Relaxed crystal structures

LiTiPtIn (F-43m), relaxed in r2SCAN:
{"group": "F-43m", "cell": {"a": 6.328}, "sites": [["Ti", "4a", 0, 0, 0], ["In", "4b", 0.5, 0.5, 0.5], ["Pt", "4c", 0.25, 0.25, 0.25], ["Li", "4d", 0.75, 0.75, 0.75]]}

LiTiNiIn (F-43m), relaxed in r2SCAN:
{"group": "F-43m", "cell": {"a": 6.118}, "sites": [["Ti", "4a", 0, 0, 0], ["In", "4b", 0.5, 0.5, 0.5], ["Ni", "4c", 0.25, 0.25, 0.25], ["Li", "4d", 0.75, 0.75, 0.75]]}

LiTiPdIn (F-43m), relaxed in r2SCAN:
{"group": "F-43m", "cell": {"a": 6.331}, "sites": [["Ti", "4a", 0, 0, 0], ["In", "4b", 0.5, 0.5, 0.5], ["Pd", "4c", 0.25, 0.25, 0.25], ["Li", "4d", 0.75, 0.75, 0.75]]}

LiNbRhIn (F-43m), relaxed in r2SCAN:
{"group": "F-43m", "cell": {"a": 6.312}, "sites": [["Nb", "4a", 0, 0, 0], ["In", "4b", 0.5, 0.5, 0.5], ["Rh", "4c", 0.25, 0.25, 0.25], ["Li", "4d", 0.75, 0.75, 0.75]]}

LiVIrIn (F-43m), relaxed in r2SCAN:
{"group": "F-43m", "cell": {"a": 6.186}, "sites": [["V", "4a", 0, 0, 0], ["In", "4b", 0.5, 0.5, 0.5], ["Ir", "4c", 0.25, 0.25, 0.25], ["Li", "4d", 0.75, 0.75, 0.75]]}

LiNbIrIn (F-43m), relaxed in r2SCAN:
{"group": "F-43m", "cell": {"a": 6.331}, "sites": [["Nb", "4a", 0, 0, 0], ["In", "4b", 0.5, 0.5, 0.5], ["Ir", "4c", 0.25, 0.25, 0.25], ["Li", "4d", 0.75, 0.75, 0.75]]}
